Relaxed structures from a DFT study of the fcc Cu(111) / 4 atomic planes of CsCl-type RuAl(110) / fcc Cu(111) junction

They can include metastable forms and reference structures, such as a clean host or a free molecule. Learned potentials proposed many of the starting structures, and made any amorphous part.

One of the parted halves (Cu90), relaxed in r2SCAN with the first 36 atoms held:
90
Lattice="5.0934 0 0 -1.4169 19.6328 0 0 0 41" pbc="T T F"
Cu 0.253 0.802 31.702
Cu 2.8 0.802 31.702
Cu 1.51 2.983 31.702
Cu 4.057 2.983 31.702
Cu 0.221 5.165 31.702
Cu 2.768 5.165 31.702
Cu 1.479 7.346 31.702
Cu 4.025 7.346 31.702
Cu 0.189 9.528 31.702
Cu 2.736 9.528 31.702
Cu 1.447 11.709 31.702
Cu 3.993 11.709 31.702
Cu 0.157 13.89 31.702
Cu 2.704 13.89 31.702
Cu -1.132 16.072 31.702
Cu 1.415 16.072 31.702
Cu 0.125 18.253 31.702
Cu 2.672 18.253 31.702
Cu 1.523 0.088 33.764
Cu 4.07 0.088 33.764
Cu 0.234 2.269 33.764
Cu 2.78 2.269 33.764
Cu 1.491 4.451 33.764
Cu 4.038 4.451 33.764
Cu 0.202 6.632 33.764
Cu 2.749 6.632 33.764
Cu 1.459 8.814 33.764
Cu 4.006 8.814 33.764
Cu 0.17 10.995 33.764
Cu 2.717 10.995 33.764
Cu 1.427 13.176 33.764
Cu 3.974 13.176 33.764
Cu 0.138 15.358 33.764
Cu 2.685 15.358 33.764
Cu -1.151 17.539 33.764
Cu 1.395 17.539 33.764
Cu 0.28 0.755 25.554
Cu 2.827 0.754 25.554
Cu 1.538 2.936 25.554
Cu 4.084 2.936 25.554
Cu 0.248 5.117 25.554
Cu 2.795 5.117 25.554
Cu 1.505 7.299 25.554
Cu 4.052 7.299 25.553
Cu 0.216 9.48 25.554
Cu 2.763 9.48 25.554
Cu 1.473 11.662 25.554
Cu 4.019 11.661 25.553
Cu 0.184 13.843 25.554
Cu 2.73 13.843 25.554
Cu -1.105 16.025 25.554
Cu 1.442 16.025 25.554
Cu 0.152 18.206 25.554
Cu 2.699 18.206 25.554
Cu 1.55 0.039 27.593
Cu 4.097 0.038 27.593
Cu 0.261 2.22 27.592
Cu 2.808 2.22 27.593
Cu 1.518 4.402 27.592
Cu 4.065 4.402 27.593
Cu 0.229 6.583 27.592
Cu 2.776 6.583 27.592
Cu 1.486 8.764 27.592
Cu 4.033 8.764 27.592
Cu 0.197 10.946 27.593
Cu 2.743 10.946 27.593
Cu 1.454 13.127 27.592
Cu 4.001 13.127 27.592
Cu 0.165 15.309 27.593
Cu 2.712 15.309 27.593
Cu -1.124 17.49 27.593
Cu 1.422 17.49 27.593
Cu 1.53 1.511 29.648
Cu 4.077 1.511 29.648
Cu 0.241 3.693 29.648
Cu 2.788 3.693 29.648
Cu 1.499 5.874 29.648
Cu 4.045 5.874 29.648
Cu 0.209 8.055 29.648
Cu 2.756 8.055 29.648
Cu 1.466 10.237 29.648
Cu 4.013 10.237 29.648
Cu 0.177 12.418 29.648
Cu 2.724 12.418 29.648
Cu 1.434 14.6 29.648
Cu 3.981 14.6 29.648
Cu 0.145 16.781 29.648
Cu 2.692 16.781 29.648
Cu -1.144 18.963 29.648
Cu 1.403 18.963 29.648
